Relaxed structures: amorphous Ti81W19 oxide

A learned potential made each cell by melting and quenching, and DFT then relaxed it at 0 K.

A cell of the glass, with its volume free (O68Ti25W6), relaxed in r2SCAN+rVV10:
99
Lattice="10.6466 0 0 0 10.6466 0 0 0 10.6466" pbc="T T T"
W 0.924 4.514 0.027
O 3.082 1.727 0.1
O 8.056 1.491 0.35
O 6.057 8.087 0.261
O 8.198 6.462 0.69
O 3.477 8.606 0.689
O 10.409 7.605 0.795
W 1.684 8.146 0.943
O 10.101 4.464 1.097
O 4.468 5.215 1.092
Ti 6.185 6.256 1.077
O 5.523 2.698 1.152
O 2.119 3.918 1.214
O 9.097 9.965 1.321
O 5.937 10.479 1.422
Ti 6.711 1.447 1.603
Ti 3.911 3.31 1.817
Ti 4.897 9.03 1.761
O 1.174 9.506 1.864
Ti 8.991 5.418 2.305
O 1.954 6.877 2.271
O 5.345 7.327 2.437
Ti 9.37 8.49 2.358
O 7.032 5.536 2.606
O 2.705 1.983 2.81
O 10.413 2.08 2.974
O 3.795 9.741 3.03
O 9.967 6.68 3.05
O 7.731 8.356 3.104
O 7.45 1.82 3.355
O 4.271 4.02 3.366
O 5.104 1.456 3.507
O 1.19 4.553 3.615
O 8.897 4.236 3.695
Ti 3.392 0.575 3.896
Ti 1.291 2.79 3.864
O 9.882 9.297 3.914
Ti 1.429 6.39 4.002
Ti 6.42 6.794 3.99
Ti 9.079 2.536 4.078
O 1.69 0.438 4.687
O 1.433 8.195 4.69
O 6.928 10.341 4.716
O 5.268 8.119 4.841
W 6.165 1.384 5.024
O 5.543 5.677 5.035
O 3.019 6.09 5
Ti 8.229 9.145 4.951
Ti 3.904 4.266 5.19
O 7.872 7.172 5.202
Ti 0.671 9.7 5.218
O 10.566 2.635 5.342
O 2.592 3.053 5.316
O 4.417 0.371 5.543
O 0.131 6.109 5.477
O 7.863 2.142 5.727
O 5.302 2.896 5.782
O 9.548 10.361 5.927
Ti 4.405 7.137 5.963
O 3.679 8.771 6.882
O 7.896 8.911 6.868
O 6.273 0.758 6.998
O 4.184 4.816 7.018
Ti 0.381 2.743 7.084
O 8.862 5.383 7.126
Ti 7.88 6.925 7.074
W 0.071 5.92 7.227
O 0.796 9.44 7.188
O 5.926 7.034 7.281
Ti 4.566 0.001 7.4
O 1.068 4.403 7.38
O 1.612 6.905 7.544
Ti 7.826 1.955 7.634
O 1.409 1.411 7.68
O 9.718 7.563 7.73
Ti 9.452 9.562 7.672
Ti 4.858 3.32 7.849
O 9.429 2.798 7.853
O 3.978 1.655 8.013
Ti 2.191 8.554 8.094
O 6.625 3.134 8.292
O 8.667 0.457 8.514
O 5.594 9.524 8.652
O 2.985 10.256 8.889
O 3.953 7.298 9.04
O 7.616 7.323 8.977
W 5.741 7.789 9.087
W 2.095 1.133 9.437
O 3.958 3.851 9.401
O 10.376 5.719 9.394
O 1.058 3.101 9.598
O 9.392 9.125 9.59
O 1.415 8.449 9.749
O 5.819 5.863 9.851
Ti 9.336 7.203 9.948
Ti 3.942 5.49 10.003
O 0.56 0.56 10.211
O 2.082 5.948 10.344
Ti 9.294 0.218 10.446

A cell of the glass, with its volume free (O68Ti25W6), relaxed in r2SCAN+rVV10:
99
Lattice="10.7976 0 0 0 10.7976 0 0 0 10.7976" pbc="T T T"
O 10.772 6.414 0.016
O 4.278 0.97 0.056
O 7.789 4.567 0.053
Ti 6.13 5.104 0.062
O 6.964 10.684 0.142
Ti 0.581 1.403 0.428
O 6.752 6.944 0.473
O 3.999 6.562 0.627
O 1.745 0 0.739
O 9.518 9.584 0.783
O 6.494 1.848 1.496
O 1.289 8.112 1.544
O 3.58 9.262 1.489
O 3.725 3.348 1.579
O 9.956 4.806 1.717
Ti 0.222 6.563 1.779
O 10.514 2.04 1.857
O 5.776 5.139 1.932
O 6.578 8.906 1.856
Ti 2.989 7.31 1.995
Ti 6.679 0.12 2.12
O 1.9 5.877 2.41
Ti 6.241 7.024 2.363
O 9.5 7.501 2.477
Ti 1.878 9.822 2.465
Ti 9.426 9.445 2.656
Ti 10.082 3.426 2.936
O 8.224 0.009 2.954
Ti 4.65 3.85 3.024
O 0.176 10.172 2.993
O 4.602 7.313 3.162
O 5.409 10.772 3.521
O 2.605 0.292 3.641
O 2.48 8.431 3.621
O 7.406 6.807 3.71
O 0.769 3.713 3.835
O 8.77 2.472 4.024
O 3.523 4.757 4.037
O 4.368 2.274 4.073
O 6.404 3.865 4.095
O 0.165 6.413 4.18
O 8.957 4.879 4.441
W 9.191 6.794 4.424
Ti 1.764 5.147 4.486
W 4.115 0.586 4.645
O 9.189 8.767 4.57
Ti 3.783 7.905 4.862
W 7.775 3.498 5.124
O 10.305 0.458 5.438
O 3.965 9.569 5.433
O 2.53 6.707 5.545
O 5.287 6.941 5.668
Ti 9.017 10.029 6.004
O 7.075 2.142 6.089
O 7.177 10.072 6.088
O 2.699 1.216 6.152
O 1.483 4.591 6.249
O 8.966 6.79 6.188
O 5.02 0.875 6.326
Ti 0.974 0.68 6.425
O 6.939 4.813 6.554
O 1.356 9.695 6.795
O 9.092 3.289 6.964
O 4.113 5.077 7.037
Ti 6.764 0.664 7.143
W 5.697 5.958 7.106
Ti 2.324 5.8 7.266
O 9.498 8.984 7.333
O 8.626 0.644 7.675
O 6.755 7.437 7.681
O 0.321 1.629 7.818
O 0.905 7.146 7.782
O 3.385 7.697 7.826
Ti 3.851 1.047 7.881
Ti 8.514 7.489 7.973
W 1.745 8.66 8.263
W 9.444 2.316 8.401
O 5.681 0.811 8.675
O 3.48 2.524 8.691
O 2.927 10.456 8.719
O 8.956 6.083 8.971
O 5.402 5.906 9.126
O 2.628 5.58 9.154
O 0.333 9.302 9.31
O 7.811 2.286 9.393
O 10.141 3.613 9.544
O 8.099 8.762 9.468
Ti 3.757 6.851 9.638
Ti 9.541 9.929 9.87
O 10.008 0.952 9.996
O 2.513 8.364 10.035
O 5.019 8.921 10.042
O 5.386 3.375 10.343
Ti 6.376 1.684 10.418
Ti 9.532 5.108 10.43
Ti 3.49 9.985 10.636
O 1.71 2.631 10.678
Ti 3.562 2.658 10.654
Ti 6.661 8.774 10.726

A cell of the glass, with its volume free (O70Ti26W6), relaxed in r2SCAN+rVV10:
102
Lattice="10.8227 0 0 0 10.8227 0 0 0 10.8227" pbc="T T T"
O 10.409 9.574 0.083
Ti 1.214 2.434 0.259
O 3.2 3.152 0.28
Ti 1.763 7.049 0.501
O 6 8.685 0.738
O 5.271 0.642 0.836
O 10.596 1.33 0.815
O 6.171 2.927 0.827
W 3.683 4.792 0.879
W 9.36 5.888 0.885
O 3.778 6.962 1.04
O 8.526 7.348 1.096
O 7.979 4.594 1.222
O 2.091 5.375 1.534
W 6.573 10.398 1.515
O 3.66 9.561 1.636
O 8.397 10.677 1.715
O 1.271 2.935 2.013
O 1.411 8.164 2.013
Ti 4.853 7.93 2.091
O 1.648 0.214 2.262
O 4.602 4.362 2.341
O 10.208 5.588 2.454
O 6.785 1.162 2.839
Ti 5.896 2.91 2.781
Ti 0.37 1.655 2.867
O 5.971 6.683 2.854
W 2.334 9.512 2.862
O 5.924 9.538 2.973
O 9.466 2.45 3.105
O 10.168 10.8 3.418
Ti 8.548 0.828 3.619
O 9.674 7.983 3.569
O 7.159 3.656 3.71
O 3.686 8.143 3.718
O 4.577 2.283 3.896
Ti 9.986 6.256 4.225
O 3.462 10.593 4.375
O 1.172 1.553 4.543
Ti 6.477 6.408 4.526
O 1.222 9.497 4.522
O 8.229 5.938 4.59
Ti 8.822 3.517 4.72
Ti 10.027 9.314 4.671
O 8.213 10.137 4.65
O 10.293 4.482 4.9
Ti 4.618 9.084 5.078
Ti 4.512 1.164 5.263
O 6.147 8.03 5.272
O 8.954 1.782 5.38
O 5.464 5.047 5.352
O 0.205 7.154 5.545
O 5.732 10.644 5.623
Ti 1.494 0.287 5.72
O 10.54 10.495 6.206
O 7.706 3.886 6.311
O 8.662 8.376 6.348
Ti 7.375 9.822 6.336
O 3.134 1.062 6.497
O 5.317 2.57 6.485
O 3.874 8.851 6.656
W 6.037 4.146 6.85
Ti 9.717 1.134 7.185
O 0.852 1.499 7.243
O 8.061 0.317 7.288
O 6.796 6.128 7.345
Ti 0.36 6.88 7.292
O 0.855 5.097 7.73
O 9.469 6.027 7.718
O 2.255 7.086 7.681
O 9.559 2.911 7.829
Ti 8.104 7.293 7.768
O 4.576 5.117 7.86
O 6.74 8.951 7.877
Ti 2.461 1.706 8.138
O 2.64 3.419 8.139
O 1.952 10.009 8.076
Ti 2.717 5.27 8.268
O 10.481 8.276 8.345
Ti 3.191 8.669 8.376
Ti 10.183 4.325 8.63
O 6.635 3.914 8.837
O 4.333 1.529 8.932
O 10.088 0.259 8.995
Ti 5.753 6.109 9.124
O 4.705 7.521 9.097
Ti 0.474 9.553 9.264
O 7.253 7.247 9.548
O 4.438 9.837 9.497
Ti 6.204 8.971 9.613
O 2.083 1.014 10.031
O 0.416 3.559 9.978
O 8.89 4.861 9.952
O 2.693 5.649 9.977
O 1.965 8.38 10.011
Ti 3.95 0.625 10.304
O 8.353 2.112 10.359
O 7.352 10.271 10.369
W 7.402 3.565 10.518
O 5.289 5.213 10.661
Ti 9.376 0.189 10.771
O 0.084 6.417 10.766

A cell of the glass, with its volume free (O70Ti26W6), relaxed in r2SCAN+rVV10:
102
Lattice="10.8677 0 0 0 10.8677 0 0 0 10.8677" pbc="T T T"
O 1.065 7.852 0
O 10.523 5.43 0.262
O 2.731 0.393 0.422
Ti 2.683 7.144 0.444
O 7.791 0.144 0.498
Ti 10.663 8.917 0.657
O 8.227 4.821 0.994
O 7.041 8.621 1.023
O 3.478 5.478 1.122
O 3.426 2.875 1.371
O 9.442 7.717 1.436
O 0.652 1.572 1.506
O 5.805 4.599 1.57
Ti 9.882 5.977 1.833
O 4.469 10.159 1.918
O 9.666 10.308 2.045
W 7.998 9.64 2.146
Ti 3.563 1.057 2.161
O 0.972 9.417 2.167
O 2.851 7.716 2.262
O 0.032 4.203 2.443
O 5.298 7.101 2.565
Ti 0.523 0.35 2.75
Ti 7.261 4.473 2.785
Ti 4.589 5.514 2.849
O 7.004 0.005 3.015
O 0.502 6.658 2.963
O 7.642 2.771 3.118
Ti 4.523 8.713 3.064
O 2.296 0.668 3.29
O 4.847 1.732 3.319
O 8.653 5.619 3.415
O 2.796 5.21 3.531
Ti 1.495 8.195 3.521
O 8.12 8.537 3.567
W 1.065 4.663 3.799
Ti 6.519 1.569 3.872
O 5.893 4.809 3.994
O 10.332 1.245 4.062
O 3.125 9.136 4.205
O 1.527 3.058 4.471
O 5.712 8.982 4.497
O 0.368 9.703 4.674
O 0.008 5.252 5.124
O 4.252 6.763 5.138
Ti 9.089 6.089 5.212
O 1.693 7.509 5.333
Ti 7.318 8.678 5.295
O 8.619 10.344 5.389
W 10.352 0.254 5.577
O 9.763 7.689 5.624
O 6.747 1.559 5.659
O 3.782 3.902 5.788
O 7.343 6.921 5.77
Ti 3.389 8.571 6.019
O 1.2 0.936 6.196
Ti 2.249 2.687 6.231
W 4.322 5.483 6.394
O 4.055 10.334 6.414
O 8.755 4.999 6.61
Ti 0.429 8.155 6.571
O 9.408 1.419 6.688
Ti 7.673 0.617 6.891
O 6.895 9.71 6.87
O 2.011 9.187 7.128
O 1.469 3.902 7.182
O 4.695 8.127 7.333
O 10.375 9.754 7.292
O 3.251 1.768 7.422
O 5.822 5.218 7.383
O 3.042 5.922 7.499
Ti 2.408 0.187 7.653
Ti 7.562 5.817 7.671
Ti 5.218 9.796 7.772
O 0.523 6.924 7.855
O 6.241 0.886 8.221
Ti 1.206 5.323 8.38
O 7.849 7.443 8.378
O 8.511 0.449 8.849
O 0.976 0.579 8.784
O 10.503 4.578 8.765
O 3.708 10.392 8.933
Ti 10.034 10.345 9.016
O 7.938 4.795 9.23
O 6.161 9.469 9.553
W 6.929 0.999 10.049
O 2.113 2.888 9.976
O 4.866 4.029 9.975
O 2.256 5.486 9.981
Ti 7.35 8.188 9.977
O 9.26 8.925 9.995
Ti 9.533 4.177 10.2
O 10.219 2.48 10.328
O 7.261 2.698 10.391
O 6.417 6.55 10.406
Ti 0.856 1.505 10.528
Ti 6.636 4.837 10.698
O 3.824 8.314 10.705
Ti 4.065 10.204 10.73
O 0.037 10.573 10.693
O 5.268 0.854 10.779
W 3.302 3.99 10.817

A cell of the glass, with its volume free (O68Ti25W6), relaxed in r2SCAN+rVV10:
99
Lattice="10.8165 0 0 0 10.8165 0 0 0 10.8165" pbc="T T T"
O 10.514 1.534 0.304
Ti 0.215 3.274 0.445
O 9.617 4.391 0.385
O 6.464 1.455 0.598
O 8.593 9.66 0.603
O 2.646 7.176 0.665
O 1.979 3.516 0.89
Ti 4.195 8.067 0.87
O 4.619 3.699 1.048
O 3.639 9.801 1.012
Ti 10.196 10.55 0.989
O 7.018 4.101 1.063
O 0.347 9.105 1.091
O 5.37 6.267 1.203
O 6.11 8.794 1.185
O 8.541 6.952 1.343
Ti 1.01 7.406 1.37
Ti 6.036 2.638 1.894
Ti 9.388 5.325 1.898
O 1.447 0.667 2.069
O 0.226 5.956 2.146
W 7.485 8.233 2.121
Ti 3.209 0.218 2.241
Ti 3.157 3.504 2.204
O 4.292 1.696 2.363
O 10.67 3.18 2.443
O 9.718 0.599 2.79
O 3.256 5.197 2.826
O 4.13 7.665 2.876
Ti 4.905 5.914 3.049
O 7.274 2.025 3.095
O 1.549 8.145 3.054
Ti 0.479 1.76 3.231
O 8.011 9.555 3.241
O 6.708 7.216 3.35
O 8.518 4.696 3.376
O 5.498 4.134 3.588
Ti 8.046 0.584 3.687
O 2.263 2.618 3.769
O 3.369 10.182 3.838
Ti 2.86 8.143 4.167
O 9.48 6.998 4.303
O 6.188 0.304 4.839
Ti 8.751 5.274 5.049
O 5.2 6.093 4.997
O 0.547 1.417 5.115
O 2.342 6.541 5.104
O 4.758 8.636 5.233
Ti 4.591 10.443 5.346
O 8.515 0.992 5.411
Ti 2.447 2.204 5.608
W 5.509 4.284 5.57
O 10.262 9.688 5.586
O 4.289 2.922 5.691
O 7.236 3.935 5.672
Ti 9.245 8.072 5.667
O 10.114 4.517 5.914
Ti 6.266 7.669 5.948
O 7.535 9.044 5.9
O 2.103 8.852 5.973
O 7.8 6.572 6.087
O 2.988 0.505 6.224
Ti 10.142 0.534 6.245
Ti 7.194 0.131 6.643
Ti 1.734 6.95 6.694
O 1.657 3.256 6.787
O 10.474 7.247 6.78
O 5.402 10.316 7.069
O 5.252 5.063 7.224
O 9.883 2.254 7.385
Ti 0.044 3.849 7.488
W 1.876 9.853 7.513
O 6.749 1.582 7.629
O 0.712 0.421 7.737
O 3.265 6.974 7.652
O 5.81 7.887 7.672
O 8.853 10.639 7.67
O 1.017 5.641 7.957
O 1.035 8.51 8.328
Ti 4.741 6.422 8.495
O 9.419 5.156 8.573
O 3.255 9.927 8.585
W 10.34 6.635 8.724
O 8.985 7.96 8.839
Ti 5.175 9.579 8.819
Ti 10.098 1.45 9.126
O 0.283 3.103 9.322
O 6.89 10.122 9.279
O 4.913 0.643 9.44
W 6.46 1.587 9.513
O 6.017 3.314 9.544
Ti 8.681 9.621 9.464
O 8.37 1.551 9.649
O 6.611 6.018 9.583
O 4.188 5.252 9.798
O 4.692 8.067 9.841
O 10.298 10.429 9.793
O 0.139 6.786 10.382
W 5.809 4.94 10.726

A cell of the glass, with its volume free (O70Ti26W6), relaxed in r2SCAN+rVV10:
102
Lattice="10.6617 0 0 0 10.6617 0 0 0 10.6617" pbc="T T T"
O 6.75 8.147 0.147
O 0.282 8.718 0.086
O 2.049 2.241 0.305
Ti 8.842 2.814 0.452
O 2.683 4.584 0.587
Ti 6.074 4.566 0.595
Ti 9.797 5.488 0.712
O 4.373 1.197 0.79
O 8.745 10.179 0.842
Ti 6.968 9.756 1.043
O 10.549 3.855 1.112
O 8.026 4.618 1.213
O 4.93 5.718 1.285
O 2.435 10.344 1.343
O 2.383 7.405 1.404
Ti 1.53 3.203 1.868
Ti 3.123 5.871 1.851
O 10.194 6.462 2.123
Ti 1.622 8.96 2.139
O 5.999 3.288 2.229
O 6.385 0.489 2.31
O 8.792 2.006 2.292
Ti 4.931 1.767 2.369
O 0.656 1.926 2.74
O 6.508 8.698 2.692
O 0.066 9.982 2.728
O 1.697 4.923 2.822
O 3.303 2.656 2.984
Ti 7.495 4.12 3.218
W 9.761 0.768 3.251
O 6.662 5.662 3.418
O 4.055 6.514 3.64
O 2.556 8.98 3.606
O 9.239 4.501 3.686
Ti 0.155 5.723 3.799
Ti 6.014 7.342 3.817
O 8.298 10.494 3.791
O 4.68 0.701 4.009
Ti 6.338 10.315 4.008
O 1.629 6.768 4.502
O 5.163 8.964 4.737
O 2.382 0.546 4.841
Ti 3.305 2.21 4.828
O 7.379 3.143 4.8
O 10.14 1.336 4.975
O 10.065 7.144 5.013
O 7.322 7.607 4.979
O 0.367 4.425 5.148
Ti 3.47 9.672 5.094
O 3.084 4.313 5.168
W 3.318 6.081 5.31
Ti 9.204 3.796 5.625
O 6.709 0.464 5.77
O 4.784 2.504 5.803
Ti 0.864 0.685 6.103
O 8.488 5.31 6.107
O 4.971 6.137 6.091
O 3.016 7.967 6.086
O 0.829 9.456 6.064
O 1.933 2.377 6.161
Ti 8.557 7.14 6.209
Ti 0.917 7.646 6.171
Ti 6.453 2.578 6.461
O 8.588 9.28 6.515
Ti 1.421 4.068 6.779
O 1.997 5.902 6.78
O 8.388 2.408 6.908
O 3.68 10.153 6.921
O 10.332 3.733 7.247
O 6.304 4.228 7.292
W 7.518 10.428 7.334
O 10.191 7.13 7.495
O 7.227 6.908 7.643
O 0.237 1.182 7.657
O 6.241 1.456 8.032
W 5.523 5.739 8.022
Ti 3.436 8.728 7.999
O 6.559 9.284 8.218
O 4.654 7.421 8.28
Ti 9.587 2.388 8.374
O 1.623 8.129 8.382
O 8.642 0.508 8.622
O 1.78 3.755 8.564
O 4.082 4.87 8.564
O 3.655 1.681 9.138
O 9.165 8.796 9.092
W 0.102 7.546 9.332
Ti 7.585 7.599 9.365
O 9.145 3.764 9.539
O 3.611 9.697 9.607
O 1.139 0.065 9.685
O 6.428 5.727 9.671
Ti 5.67 1.633 9.797
Ti 3.049 3.51 9.763
O 9.015 6.604 10.007
Ti 9.829 10.35 10.066
O 0.663 6.065 10.151
W 2.732 0.469 10.344
O 9.929 1.56 10.291
O 4.973 3.457 10.332
O 6.22 10.658 10.361
O 7.159 2.41 10.592
